Relaxed structures from a DFT study of an adlayer of MoCp on Si-terminated hexagonal MoSi2(10-11)

They can include metastable forms and reference structures, such as a clean host or a free molecule. Learned potentials proposed many of the starting structures, and made any amorphous part.

A slab (C5H5Mo19Si42), relaxed in rev-vdW-DF2 with the first 27 atoms held:
71
Lattice="10.3614 0 0 -1.1248 10.3002 0 0 0 27.5" pbc="T T F"
Si 4.466 0.665 6
Si 9.451 2.389 6.018
Si 7.545 4.098 6
Si 2.169 5.822 6.018
Si 0.262 7.532 6
Si 5.248 9.255 6.018
Si 1.502 1.751 6.596
Si 4.58 5.184 6.596
Si 7.659 8.617 6.596
Si 7.383 1.099 7.139
Mo 5.476 2.832 7.148
Si 0.1 4.532 7.139
Mo 8.555 6.265 7.148
Si 3.179 7.965 7.139
Mo 1.273 9.699 7.148
Mo 9.818 0.487 7.717
Mo 2.536 3.92 7.717
Mo 5.614 7.354 7.717
Si 3.408 1.566 8.296
Mo 8.417 3.292 8.287
Si 6.487 4.999 8.296
Mo 1.134 6.726 8.287
Si -0.796 8.433 8.296
Mo 4.213 10.159 8.287
Si 0.491 2.657 8.839
Si 3.57 6.09 8.839
Si 6.649 9.524 8.839
Si 1.386 0.378 9.373
Si 6.349 2.105 9.421
Si 4.472 3.81 9.373
Si 9.449 5.534 9.411
Si 7.549 7.237 9.376
Si 2.162 8.97 9.436
Si 8.753 1.48 10.095
Si 1.497 4.905 10.073
Si 4.569 8.354 10.118
Mo 2.364 2.557 10.462
Mo 5.429 5.997 10.473
Mo 8.475 9.421 10.502
Si 4.28 0.814 10.607
Si 7.355 4.271 10.599
Si 0.092 7.699 10.576
Mo 6.697 0.173 11.237
Mo 9.789 3.622 11.157
Mo 2.52 7.02 11.188
Mo 5.259 3.071 11.626
Mo 8.387 6.432 11.589
Mo 1.032 9.941 11.61
Si 3.41 4.716 11.819
Si 0.246 1.247 11.871
Si 6.636 8.094 11.946
Si 7.668 2.426 12.239
Si 0.414 5.815 12.221
Si 3.34 9.277 12.366
Si 3.223 1.749 12.816
Si 1.427 3.38 12.798
Si 6.264 5.218 12.838
Si 4.579 7.015 12.817
Si -0.921 8.552 12.78
Si 8.734 0.005 12.899
Mo 5.377 9.345 13.708
H 2.904 9.284 15.542
H 5.618 1.171 15.638
C 3.99 9.283 15.605
C 5.953 0.136 15.689
H 4.492 7.098 15.675
C 4.83 8.131 15.666
H 7.064 7.923 15.825
C 6.188 8.563 15.764
C 6.181 9.993 15.797
H 8.178 0.333 15.9

A slab (C5H5Mo19Si42), relaxed in rev-vdW-DF2 with the first 27 atoms held:
71
Lattice="10.3614 0 0 -1.1248 10.3002 0 0 0 27.5" pbc="T T F"
Si 4.466 0.665 6
Si 9.451 2.389 6.018
Si 7.545 4.098 6
Si 2.169 5.822 6.018
Si 0.262 7.532 6
Si 5.248 9.255 6.018
Si 1.502 1.751 6.596
Si 4.58 5.184 6.596
Si 7.659 8.617 6.596
Si 7.383 1.099 7.139
Mo 5.476 2.832 7.148
Si 0.1 4.532 7.139
Mo 8.555 6.265 7.148
Si 3.179 7.965 7.139
Mo 1.273 9.699 7.148
Mo 9.818 0.487 7.717
Mo 2.536 3.92 7.717
Mo 5.614 7.354 7.717
Si 3.408 1.566 8.296
Mo 8.417 3.292 8.287
Si 6.487 4.999 8.296
Mo 1.134 6.726 8.287
Si -0.796 8.433 8.296
Mo 4.213 10.159 8.287
Si 0.491 2.657 8.839
Si 3.57 6.09 8.839
Si 6.649 9.524 8.839
Si 1.391 0.375 9.376
Si 6.359 2.121 9.417
Si 4.465 3.806 9.379
Si 9.447 5.526 9.419
Si 7.556 7.234 9.36
Si 2.16 8.971 9.434
Si 8.758 1.475 10.079
Si 1.5 4.906 10.08
Si 4.55 8.354 10.108
Mo 2.362 2.552 10.461
Mo 5.426 5.995 10.487
Mo 8.485 9.413 10.507
Si 4.271 0.809 10.606
Si 7.367 4.256 10.594
Si 0.096 7.695 10.56
Mo 6.69 0.215 11.12
Mo 9.8 3.61 11.176
Mo 2.512 7.027 11.183
Mo 5.264 3.066 11.622
Mo 8.367 6.453 11.58
Mo 1.048 9.939 11.62
Si 6.519 8.11 11.829
Si 0.245 1.223 11.864
Si 3.417 4.722 11.853
Si 7.685 2.378 12.24
Si 0.4 5.835 12.222
Si 3.423 9.26 12.348
Si 3.228 1.746 12.796
Si 1.454 3.388 12.791
Si 6.316 5.182 12.808
Si -0.902 8.551 12.761
Si 8.565 0.003 12.883
Si 4.563 6.964 12.863
Mo 5.391 9.149 13.83
H 5.508 1.565 14.844
H 2.669 9.793 15.149
C 5.762 0.582 15.233
C 3.735 9.774 15.365
C 7.039 0.167 15.705
H 7.929 0.788 15.767
C 4.465 8.672 15.901
H 4.062 7.69 16.132
C 5.819 9.095 16.096
H 6.633 8.483 16.477

A slab (C5H5Mo19Si42), relaxed in rev-vdW-DF2 with the first 27 atoms held:
71
Lattice="10.3614 0 0 -1.1248 10.3002 0 0 0 27.5" pbc="T T F"
Si 4.466 0.665 6
Si 9.451 2.389 6.018
Si 7.545 4.098 6
Si 2.169 5.822 6.018
Si 0.262 7.532 6
Si 5.248 9.255 6.018
Si 1.502 1.751 6.596
Si 4.58 5.184 6.596
Si 7.659 8.617 6.596
Si 7.383 1.099 7.139
Mo 5.476 2.832 7.148
Si 0.1 4.532 7.139
Mo 8.555 6.265 7.148
Si 3.179 7.965 7.139
Mo 1.273 9.699 7.148
Mo 9.818 0.487 7.717
Mo 2.536 3.92 7.717
Mo 5.614 7.354 7.717
Si 3.408 1.566 8.296
Mo 8.417 3.292 8.287
Si 6.487 4.999 8.296
Mo 1.134 6.726 8.287
Si -0.796 8.433 8.296
Mo 4.213 10.159 8.287
Si 0.491 2.657 8.839
Si 3.57 6.09 8.839
Si 6.649 9.524 8.839
Si 1.393 0.377 9.373
Si 6.37 2.101 9.411
Si 4.47 3.804 9.376
Si 9.445 5.537 9.436
Si 7.544 7.245 9.373
Si 2.146 8.972 9.422
Si 8.78 1.472 10.073
Si 1.489 4.921 10.118
Si 4.549 8.348 10.095
Mo 2.351 2.564 10.473
Mo 5.395 5.988 10.502
Mo 8.521 9.424 10.462
Si 4.276 0.838 10.6
Si 7.374 4.265 10.576
Si 0.076 7.681 10.607
Mo 6.71 0.188 11.157
Mo 9.803 3.588 11.188
Mo 2.493 7.039 11.235
Mo 5.308 2.999 11.589
Mo 8.314 6.509 11.609
Mo 1.055 9.938 11.626
Si 0.331 1.283 11.818
Si 3.559 4.662 11.95
Si 6.404 8.114 11.871
Si 7.696 2.382 12.221
Si 3.464 9.292 12.239
Si 0.261 5.845 12.367
Si 3.184 1.786 12.839
Si 1.498 3.583 12.816
Si 6.362 5.118 12.779
Si 9.38 8.616 12.816
Si 7.585 10.248 12.798
Si 4.527 6.876 12.899
Mo 2.298 5.913 13.71
H -0.171 5.988 15.544
H 1.276 3.704 15.65
C 0.912 5.918 15.606
C 1.679 4.714 15.65
C 1.822 7.014 15.706
H 1.554 8.068 15.671
H 3.896 4.364 15.807
C 3.062 5.06 15.756
C 3.144 6.485 15.811
H 4.054 7.068 15.925

A slab (C5H5Mo19Si42), relaxed in rev-vdW-DF2 with the first 27 atoms held:
71
Lattice="10.3614 0 0 -1.1248 10.3002 0 0 0 27.5" pbc="T T F"
Si 4.466 0.665 6
Si 9.451 2.389 6.018
Si 7.545 4.098 6
Si 2.169 5.822 6.018
Si 0.262 7.532 6
Si 5.248 9.255 6.018
Si 1.502 1.751 6.596
Si 4.58 5.184 6.596
Si 7.659 8.617 6.596
Si 7.383 1.099 7.139
Mo 5.476 2.832 7.148
Si 0.1 4.532 7.139
Mo 8.555 6.265 7.148
Si 3.179 7.965 7.139
Mo 1.273 9.699 7.148
Mo 9.818 0.487 7.717
Mo 2.536 3.92 7.717
Mo 5.614 7.354 7.717
Si 3.408 1.566 8.296
Mo 8.417 3.292 8.287
Si 6.487 4.999 8.296
Mo 1.134 6.726 8.287
Si -0.796 8.433 8.296
Mo 4.213 10.159 8.287
Si 0.491 2.657 8.839
Si 3.57 6.09 8.839
Si 6.649 9.524 8.839
Si 1.393 0.377 9.373
Si 6.37 2.1 9.411
Si 4.47 3.804 9.376
Si 9.445 5.537 9.436
Si 7.544 7.244 9.373
Si 2.146 8.971 9.422
Si 8.78 1.472 10.073
Si 1.489 4.921 10.118
Si 4.549 8.347 10.094
Mo 2.351 2.564 10.472
Mo 5.396 5.988 10.502
Mo 8.521 9.423 10.462
Si 4.276 0.837 10.599
Si 7.375 4.265 10.576
Si 0.076 7.68 10.607
Mo 6.71 0.188 11.157
Mo 9.803 3.587 11.188
Mo 2.493 7.038 11.235
Mo 5.308 2.998 11.589
Mo 8.315 6.508 11.61
Mo 1.055 9.937 11.626
Si 0.331 1.282 11.818
Si 3.56 4.661 11.948
Si 6.405 8.114 11.87
Si 7.696 2.382 12.221
Si 3.464 9.292 12.239
Si 0.263 5.846 12.371
Si 3.183 1.786 12.839
Si 1.498 3.582 12.812
Si 6.362 5.118 12.779
Si 9.381 8.616 12.816
Si 7.585 10.248 12.799
Si 4.528 6.877 12.897
Mo 2.303 5.907 13.713
H 1.254 3.685 15.623
C 1.68 4.684 15.635
C 0.942 5.906 15.625
H -0.14 6.003 15.575
C 3.074 4.997 15.732
C 1.879 6.978 15.737
H 1.635 8.039 15.727
H 3.891 4.281 15.757
C 3.189 6.417 15.817
H 4.113 6.976 15.932

A slab (C10H10Mo20Si42), relaxed in rev-vdW-DF2 with the first 27 atoms held:
82
Lattice="10.3614 0 0 -1.1248 10.3002 0 0 0 27.5" pbc="T T F"
Si 4.466 0.665 6
Si 9.451 2.389 6.018
Si 7.545 4.098 6
Si 2.169 5.822 6.018
Si 0.262 7.532 6
Si 5.248 9.255 6.018
Si 1.502 1.751 6.596
Si 4.58 5.184 6.596
Si 7.659 8.617 6.596
Si 7.383 1.099 7.139
Mo 5.476 2.832 7.148
Si 0.1 4.532 7.139
Mo 8.555 6.265 7.148
Si 3.179 7.965 7.139
Mo 1.273 9.699 7.148
Mo 9.818 0.487 7.717
Mo 2.536 3.92 7.717
Mo 5.614 7.354 7.717
Si 3.408 1.566 8.296
Mo 8.417 3.292 8.287
Si 6.487 4.999 8.296
Mo 1.134 6.726 8.287
Si -0.796 8.433 8.296
Mo 4.213 10.159 8.287
Si 0.491 2.657 8.839
Si 3.57 6.09 8.839
Si 6.649 9.524 8.839
Si 1.391 0.379 9.378
Si 6.364 2.114 9.404
Si 4.467 3.807 9.387
Si 9.449 5.527 9.427
Si 7.549 7.236 9.359
Si 2.144 8.97 9.427
Si 8.774 1.467 10.063
Si 1.504 4.917 10.113
Si 4.524 8.355 10.134
Mo 2.37 2.558 10.451
Mo 5.394 6.004 10.524
Mo 8.494 9.407 10.486
Si 4.274 0.812 10.628
Si 7.377 4.259 10.581
Si 0.097 7.669 10.583
Mo 6.702 0.206 11.109
Mo 9.814 3.579 11.164
Mo 2.494 7.007 11.253
Mo 5.31 3.012 11.597
Mo 8.336 6.481 11.582
Mo 1.053 9.947 11.629
Si 0.291 1.251 11.848
Si 6.464 8.1 11.824
Si 3.586 4.684 11.979
Si 7.732 2.373 12.216
Si 0.267 5.832 12.346
Si 3.441 9.299 12.379
Si 3.149 1.785 12.815
Si 1.475 3.554 12.754
Si 6.348 5.142 12.78
Si -0.921 8.582 12.758
Si 7.469 10.283 12.818
Si 4.481 6.97 13.021
Mo 2.274 5.842 13.734
Mo 5.437 9.21 13.85
H 5.641 1.748 14.558
C 5.924 0.825 15.06
H 2.833 10.058 15.252
H 8.119 1.095 15.419
H 0.707 3.697 15.366
C 3.91 10.055 15.407
C 7.232 0.472 15.495
H 3.414 3.626 15.529
C 1.363 4.556 15.493
C 2.791 4.512 15.621
H -0.085 6.268 15.623
C 0.941 5.908 15.651
C 3.245 5.83 15.88
C 2.107 6.699 15.884
H 4.283 6.113 16.022
H 2.113 7.778 16.021
C 4.68 9.036 16.041
C 6.043 9.468 16.073
H 4.302 8.117 16.47
H 6.882 8.908 16.48

A slab (C10H10Mo20Si42), relaxed in rev-vdW-DF2 with the first 27 atoms held:
82
Lattice="10.3614 0 0 -1.1248 10.3002 0 0 0 27.5" pbc="T T F"
Si 4.466 0.665 6
Si 9.451 2.389 6.018
Si 7.545 4.098 6
Si 2.169 5.822 6.018
Si 0.262 7.532 6
Si 5.248 9.255 6.018
Si 1.502 1.751 6.596
Si 4.58 5.184 6.596
Si 7.659 8.617 6.596
Si 7.383 1.099 7.139
Mo 5.476 2.832 7.148
Si 0.1 4.532 7.139
Mo 8.555 6.265 7.148
Si 3.179 7.965 7.139
Mo 1.273 9.699 7.148
Mo 9.818 0.487 7.717
Mo 2.536 3.92 7.717
Mo 5.614 7.354 7.717
Si 3.408 1.566 8.296
Mo 8.417 3.292 8.287
Si 6.487 4.999 8.296
Mo 1.134 6.726 8.287
Si -0.796 8.433 8.296
Mo 4.213 10.159 8.287
Si 0.491 2.657 8.839
Si 3.57 6.09 8.839
Si 6.649 9.524 8.839
Si 1.391 0.379 9.378
Si 6.364 2.114 9.404
Si 4.467 3.807 9.387
Si 9.449 5.527 9.428
Si 7.549 7.236 9.359
Si 2.144 8.97 9.427
Si 8.774 1.467 10.063
Si 1.504 4.917 10.114
Si 4.524 8.355 10.134
Mo 2.37 2.558 10.452
Mo 5.394 6.004 10.523
Mo 8.494 9.406 10.485
Si 4.275 0.812 10.628
Si 7.378 4.259 10.581
Si 0.098 7.668 10.583
Mo 6.703 0.207 11.11
Mo 9.814 3.58 11.165
Mo 2.495 7.007 11.253
Mo 5.31 3.011 11.597
Mo 8.338 6.48 11.582
Mo 1.053 9.947 11.629
Si 0.29 1.251 11.849
Si 6.466 8.1 11.822
Si 3.586 4.684 11.98
Si 7.73 2.374 12.217
Si 0.268 5.832 12.348
Si 3.441 9.3 12.381
Si 3.149 1.784 12.814
Si 1.475 3.555 12.756
Si 6.349 5.142 12.78
Si -0.921 8.581 12.757
Si 7.472 10.284 12.817
Si 4.484 6.97 13.018
Mo 2.276 5.846 13.735
Mo 5.441 9.209 13.846
H 5.54 1.701 14.587
C 5.877 0.792 15.081
H 2.842 9.936 15.316
H 8.064 1.162 15.378
H 0.635 3.763 15.366
C 3.921 9.981 15.447
C 7.209 0.498 15.477
H 3.338 3.578 15.517
C 1.328 4.592 15.497
C 2.753 4.489 15.618
H -0.046 6.364 15.639
C 0.964 5.961 15.663
C 3.264 5.785 15.877
C 2.164 6.7 15.89
H 4.314 6.025 16.012
H 2.217 7.776 16.037
C 4.754 8.996 16.055
C 6.097 9.49 16.052
H 6.972 8.969 16.433
H 4.434 8.055 16.485

A slab (C10H10Mo20Si42, net moment 0.2 μB), relaxed in rev-vdW-DF2 with the first 27 atoms held:
82
Lattice="10.3614 0 0 -1.1248 10.3002 0 0 0 27.5" pbc="T T F"
Si 4.466 0.665 6
Si 9.451 2.389 6.018
Si 7.545 4.098 6
Si 2.169 5.822 6.018
Si 0.262 7.532 6
Si 5.248 9.255 6.018
Si 1.502 1.751 6.596
Si 4.58 5.184 6.596
Si 7.659 8.617 6.596
Si 7.383 1.099 7.139
Mo 5.476 2.832 7.148
Si 0.1 4.532 7.139
Mo 8.555 6.265 7.148
Si 3.179 7.965 7.139
Mo 1.273 9.699 7.148
Mo 9.818 0.487 7.717
Mo 2.536 3.92 7.717
Mo 5.614 7.354 7.717
Si 3.408 1.566 8.296
Mo 8.417 3.292 8.287
Si 6.487 4.999 8.296
Mo 1.134 6.726 8.287
Si -0.796 8.433 8.296
Mo 4.213 10.159 8.287
Si 0.491 2.657 8.839
Si 3.57 6.09 8.839
Si 6.649 9.524 8.839
Si 1.391 0.379 9.377
Si 6.364 2.113 9.403
Si 4.467 3.808 9.389
Si 9.45 5.526 9.426
Si 7.548 7.237 9.36
Si 2.146 8.969 9.429
Si 8.775 1.467 10.063
Si 1.507 4.918 10.113
Si 4.526 8.357 10.143
Mo 2.37 2.556 10.447
Mo 5.394 6.003 10.524
Mo 8.494 9.406 10.485
Si 4.276 0.809 10.626
Si 7.378 4.26 10.579
Si 0.099 7.668 10.58
Mo 6.705 0.208 11.118
Mo 9.816 3.578 11.164
Mo 2.494 7.004 11.257
Mo 5.312 3.008 11.598
Mo 8.34 6.474 11.577
Mo 1.053 9.948 11.629
Si 0.29 1.251 11.849
Si 6.473 8.089 11.845
Si 3.614 4.697 12.006
Si 7.728 2.378 12.211
Si 0.266 5.829 12.342
Si 3.431 9.325 12.404
Si 1.488 3.561 12.738
Si 3.154 1.789 12.808
Si 6.35 5.14 12.783
Si -0.917 8.573 12.752
Si 7.479 10.276 12.817
Si 4.48 6.991 13.031
Mo 2.265 5.845 13.734
Mo 5.437 9.226 13.84
H 4.698 1.092 14.955
H 7.325 1.661 15.055
C 5.48 0.422 15.306
C 6.867 0.719 15.351
H 1.164 3.403 15.38
C 1.575 4.403 15.492
H -0.264 5.694 15.495
C 0.817 5.608 15.578
H 3.787 4.018 15.655
C 2.959 4.721 15.674
C 1.729 6.673 15.843
C 4.169 9.394 15.802
C 3.046 6.124 15.912
H 1.45 7.72 15.94
H 3.213 8.895 15.909
C 6.426 9.871 15.87
H 7.496 9.786 16.034
H 3.961 6.67 16.11
C 5.45 8.874 16.154
H 5.664 7.888 16.559

A slab (C10H10Mo20Si42), relaxed in rev-vdW-DF2 with the first 27 atoms held:
82
Lattice="10.3614 0 0 -1.1248 10.3002 0 0 0 27.5" pbc="T T F"
Si 4.466 0.665 6
Si 9.451 2.389 6.018
Si 7.545 4.098 6
Si 2.169 5.822 6.018
Si 0.262 7.532 6
Si 5.248 9.255 6.018
Si 1.502 1.751 6.596
Si 4.58 5.184 6.596
Si 7.659 8.617 6.596
Si 7.383 1.099 7.139
Mo 5.476 2.832 7.148
Si 0.1 4.532 7.139
Mo 8.555 6.265 7.148
Si 3.179 7.965 7.139
Mo 1.273 9.699 7.148
Mo 9.818 0.487 7.717
Mo 2.536 3.92 7.717
Mo 5.614 7.354 7.717
Si 3.408 1.566 8.296
Mo 8.417 3.292 8.287
Si 6.487 4.999 8.296
Mo 1.134 6.726 8.287
Si -0.796 8.433 8.296
Mo 4.213 10.159 8.287
Si 0.491 2.657 8.839
Si 3.57 6.09 8.839
Si 6.649 9.524 8.839
Si 1.387 0.379 9.373
Si 6.365 2.13 9.407
Si 4.462 3.805 9.398
Si 9.442 5.535 9.44
Si 7.537 7.239 9.378
Si 2.139 8.962 9.414
Si 8.781 1.492 10.079
Si 1.492 4.933 10.134
Si 4.522 8.352 10.131
Mo 2.349 2.568 10.481
Mo 5.391 5.988 10.533
Mo 8.5 9.425 10.481
Si 4.266 0.81 10.559
Si 7.36 4.243 10.611
Si 0.074 7.686 10.596
Mo 6.734 0.198 11.011
Mo 9.797 3.602 11.187
Mo 2.492 7.055 11.269
Mo 5.299 2.967 11.64
Mo 8.294 6.512 11.618
Mo 1.064 9.938 11.607
Si 0.328 1.284 11.855
Si 6.412 8.182 11.93
Si 3.536 4.649 11.952
Si 7.686 2.372 12.327
Si 0.255 5.855 12.351
Si 3.502 9.434 12.353
Si 3.136 1.767 12.818
Si 1.465 3.579 12.831
Si 6.349 5.115 12.816
Si -0.892 8.549 12.82
Si 4.503 6.857 12.925
Si 7.775 10.246 12.86
Mo 6.583 0.369 13.61
Mo 2.269 5.91 13.728
H 4.71 2.034 15.345
C 5.504 1.302 15.468
H -0.265 5.881 15.476
H 3.253 9.664 15.497
C 4.205 10.187 15.534
C 6.898 1.586 15.58
H 7.348 2.576 15.575
H 1.26 3.653 15.636
C 0.817 5.851 15.58
C 7.59 0.345 15.714
C 1.625 4.677 15.652
C 1.68 6.981 15.71
H 1.365 8.022 15.668
H 5.721 8.533 15.723
C 5.496 9.596 15.674
C 2.99 5.074 15.806
H 8.66 0.217 15.851
H 3.85 4.415 15.892
C 3.017 6.501 15.857
H 3.902 7.114 16.003

A slab (C15H15Mo21Si42), relaxed in rev-vdW-DF2 with the first 27 atoms held:
93
Lattice="10.3614 0 0 -1.1248 10.3002 0 0 0 27.5" pbc="T T F"
Si 4.466 0.665 6
Si 9.451 2.389 6.018
Si 7.545 4.098 6
Si 2.169 5.822 6.018
Si 0.262 7.532 6
Si 5.248 9.255 6.018
Si 1.502 1.751 6.596
Si 4.58 5.184 6.596
Si 7.659 8.617 6.596
Si 7.383 1.099 7.139
Mo 5.476 2.832 7.148
Si 0.1 4.532 7.139
Mo 8.555 6.265 7.148
Si 3.179 7.965 7.139
Mo 1.273 9.699 7.148
Mo 9.818 0.487 7.717
Mo 2.536 3.92 7.717
Mo 5.614 7.354 7.717
Si 3.408 1.566 8.296
Mo 8.417 3.292 8.287
Si 6.487 4.999 8.296
Mo 1.134 6.726 8.287
Si -0.796 8.433 8.296
Mo 4.213 10.159 8.287
Si 0.491 2.657 8.839
Si 3.57 6.09 8.839
Si 6.649 9.524 8.839
Si 7.559 7.234 9.339
Si 1.381 0.374 9.398
Si 6.361 2.112 9.413
Si 4.469 3.803 9.382
Si 9.467 5.521 9.406
Si 2.129 8.974 9.429
Si 8.772 1.462 10.068
Si 1.493 4.928 10.123
Si 4.499 8.352 10.105
Mo 2.359 2.566 10.451
Mo 5.397 6.009 10.52
Mo 8.492 9.396 10.512
Si 4.258 0.815 10.646
Si 7.375 4.265 10.555
Si 0.076 7.652 10.625
Mo 6.693 0.203 11.108
Mo 9.803 3.595 11.151
Mo 2.51 7.037 11.194
Mo 5.302 3.044 11.611
Mo 8.323 6.467 11.556
Mo 1.037 9.926 11.647
Si 6.455 8.162 11.717
Si 0.287 1.262 11.88
Si 3.519 4.695 11.925
Si 7.731 2.407 12.215
Si 3.471 9.239 12.342
Si 0.313 5.863 12.389
Si 3.085 1.772 12.802
Si 1.438 3.549 12.765
Si 6.319 5.147 12.771
Si 8.568 0.046 12.858
Si 9.257 8.503 12.872
Si 4.412 6.956 13.05
Mo 2.346 5.737 13.848
Mo 5.436 9.258 13.961
Mo 7.097 7.191 14.089
H 5.421 1.787 14.243
H 8.773 4.724 14.717
C 5.695 0.962 14.895
H 2.651 10.103 15.034
H -0.368 7.096 15.082
H 4.364 3.91 15.161
C 8.367 5.576 15.261
C 3.705 10.194 15.287
H 7.833 1.402 15.39
H 1.812 3.095 15.447
C 8.999 6.833 15.432
C 6.972 0.742 15.473
C 3.525 4.538 15.453
C 2.169 4.112 15.577
C 3.574 5.923 15.805
H 4.469 6.532 15.837
H 6.363 4.83 15.945
C 7.077 5.646 15.877
C 1.378 5.226 15.969
C 2.245 6.35 16.104
C 4.459 9.315 16.114
H 0.317 5.202 16.182
C 8.108 7.683 16.152
C 5.779 9.836 16.232
C 6.931 6.944 16.448
H 1.939 7.36 16.376
H 8.337 8.708 16.429
H 4.076 8.428 16.608
H 6.559 9.455 16.877
H 6.084 7.285 17.033

A slab (C15H15Mo21Si42), relaxed in rev-vdW-DF2 with the first 27 atoms held:
93
Lattice="10.3614 0 0 -1.1248 10.3002 0 0 0 27.5" pbc="T T F"
Si 4.466 0.665 6
Si 9.451 2.389 6.018
Si 7.545 4.098 6
Si 2.169 5.822 6.018
Si 0.262 7.532 6
Si 5.248 9.255 6.018
Si 1.502 1.751 6.596
Si 4.58 5.184 6.596
Si 7.659 8.617 6.596
Si 7.383 1.099 7.139
Mo 5.476 2.832 7.148
Si 0.1 4.532 7.139
Mo 8.555 6.265 7.148
Si 3.179 7.965 7.139
Mo 1.273 9.699 7.148
Mo 9.818 0.487 7.717
Mo 2.536 3.92 7.717
Mo 5.614 7.354 7.717
Si 3.408 1.566 8.296
Mo 8.417 3.292 8.287
Si 6.487 4.999 8.296
Mo 1.134 6.726 8.287
Si -0.796 8.433 8.296
Mo 4.213 10.159 8.287
Si 0.491 2.657 8.839
Si 3.57 6.09 8.839
Si 6.649 9.524 8.839
Si 1.386 0.374 9.364
Si 6.394 2.118 9.408
Si 4.49 3.792 9.361
Si 9.404 5.515 9.414
Si 7.545 7.223 9.373
Si 2.16 8.996 9.413
Si 1.409 4.907 10.022
Si 8.784 1.468 10.058
Si 4.535 8.315 10.087
Mo 2.364 2.562 10.468
Mo 8.48 9.392 10.502
Si 4.289 0.816 10.584
Mo 5.416 5.964 10.609
Si 0.092 7.667 10.567
Si 7.347 4.295 10.726
Mo 6.709 0.174 11.107
Mo 2.491 7.087 11.098
Mo 9.812 3.573 11.159
Mo 5.246 2.976 11.605
Si 3.263 4.709 11.611
Mo 8.397 6.517 11.618
Mo 1.065 9.948 11.602
Si 0.293 1.248 11.847
Si 6.469 8.127 11.754
Si 7.679 2.338 12.19
Si 0.435 5.794 12.265
Si 3.479 9.338 12.327
Si -0.834 8.598 12.735
Si 3.177 1.708 12.781
Si 7.472 10.293 12.823
Si 1.455 3.465 12.853
Si 4.153 7.063 13.014
Si 4.746 4.657 13.425
Mo 6.525 6.386 13.676
Mo 2.355 5.582 13.889
Mo 5.467 9.142 13.908
H 9.424 5.665 14.268
H 5.757 1.752 14.397
H 7.665 3.681 14.444
C 8.478 5.731 14.781
C 7.555 4.664 14.899
C 6.028 0.878 14.987
H 0.091 7.16 15.225
H 8.231 1.126 15.306
H 2.921 10.196 15.282
C 7.331 0.528 15.431
C 3.998 10.168 15.431
C 0.963 6.58 15.496
C 7.949 6.852 15.48
H 2.507 8.169 15.482
C 2.257 7.13 15.649
H 8.405 7.835 15.56
C 6.462 5.105 15.703
H 0.208 4.473 15.773
C 1.035 5.178 15.779
H 5.638 4.483 16.047
C 3.141 6.077 16.03
C 6.702 6.46 16.048
C 2.385 4.869 16.115
C 4.751 9.191 16.148
C 6.119 9.59 16.131
H 4.201 6.178 16.219
H 2.765 3.888 16.387
H 6.947 9.09 16.623
H 6.072 7.071 16.681
H 4.342 8.332 16.668

A slab (C15H15Mo21Si42), relaxed in rev-vdW-DF2 with the first 27 atoms held:
93
Lattice="10.3614 0 0 -1.1248 10.3002 0 0 0 27.5" pbc="T T F"
Si 4.466 0.665 6
Si 9.451 2.389 6.018
Si 7.545 4.098 6
Si 2.169 5.822 6.018
Si 0.262 7.532 6
Si 5.248 9.255 6.018
Si 1.502 1.751 6.596
Si 4.58 5.184 6.596
Si 7.659 8.617 6.596
Si 7.383 1.099 7.139
Mo 5.476 2.832 7.148
Si 0.1 4.532 7.139
Mo 8.555 6.265 7.148
Si 3.179 7.965 7.139
Mo 1.273 9.699 7.148
Mo 9.818 0.487 7.717
Mo 2.536 3.92 7.717
Mo 5.614 7.354 7.717
Si 3.408 1.566 8.296
Mo 8.417 3.292 8.287
Si 6.487 4.999 8.296
Mo 1.134 6.726 8.287
Si -0.796 8.433 8.296
Mo 4.213 10.159 8.287
Si 0.491 2.657 8.839
Si 3.57 6.09 8.839
Si 6.649 9.524 8.839
Si 7.556 7.233 9.339
Si 1.381 0.374 9.403
Si 6.359 2.108 9.41
Si 4.467 3.803 9.382
Si 9.47 5.522 9.406
Si 2.134 8.976 9.432
Si 8.776 1.459 10.062
Si 1.496 4.932 10.127
Si 4.502 8.355 10.118
Mo 2.357 2.569 10.453
Si 7.374 4.262 10.541
Mo 5.393 6.006 10.512
Mo 8.495 9.39 10.517
Si 4.258 0.806 10.648
Si 0.076 7.658 10.625
Mo 6.7 0.202 11.112
Mo 9.801 3.595 11.149
Mo 2.512 7.047 11.194
Mo 8.324 6.455 11.548
Mo 5.295 3.035 11.608
Si 6.472 8.155 11.733
Mo 1.047 9.93 11.655
Si 0.288 1.264 11.882
Si 3.52 4.698 11.942
Si 7.724 2.415 12.196
Si 0.314 5.882 12.378
Si 3.483 9.26 12.384
Si 6.303 5.103 12.733
Si 8.593 0.06 12.831
Si 3.082 1.783 12.795
Si 1.433 3.562 12.78
Si 9.214 8.46 12.906
Si 4.394 6.971 13.06
Mo 2.326 5.771 13.845
Mo 5.489 9.256 13.965
Mo 7.017 7.065 14.097
H 4.666 1.25 14.546
H 9.08 4.848 14.47
H 7.258 1.858 14.838
C 5.396 0.649 15.085
C 8.495 5.512 15.102
C 6.766 0.97 15.231
H -0.56 7.313 15.324
H 4.534 4.37 15.355
H 2.158 3.126 15.496
H 6.668 4.285 15.503
C 8.855 6.822 15.526
C 2.323 4.19 15.632
C 3.582 4.846 15.571
C 7.195 5.228 15.615
C 4.029 9.71 15.75
H 3.063 9.216 15.827
C 1.32 5.156 15.928
C 3.358 6.236 15.852
H 4.117 7.006 15.9
C 6.262 10.234 15.987
H 0.267 4.95 16.073
C 1.961 6.42 16.069
C 7.775 7.345 16.303
H 1.472 7.365 16.297
C 5.261 9.28 16.325
H 7.31 10.216 16.267
C 6.758 6.354 16.365
H 7.776 8.299 16.815
H 5.828 6.404 16.921
H 5.396 8.417 16.966
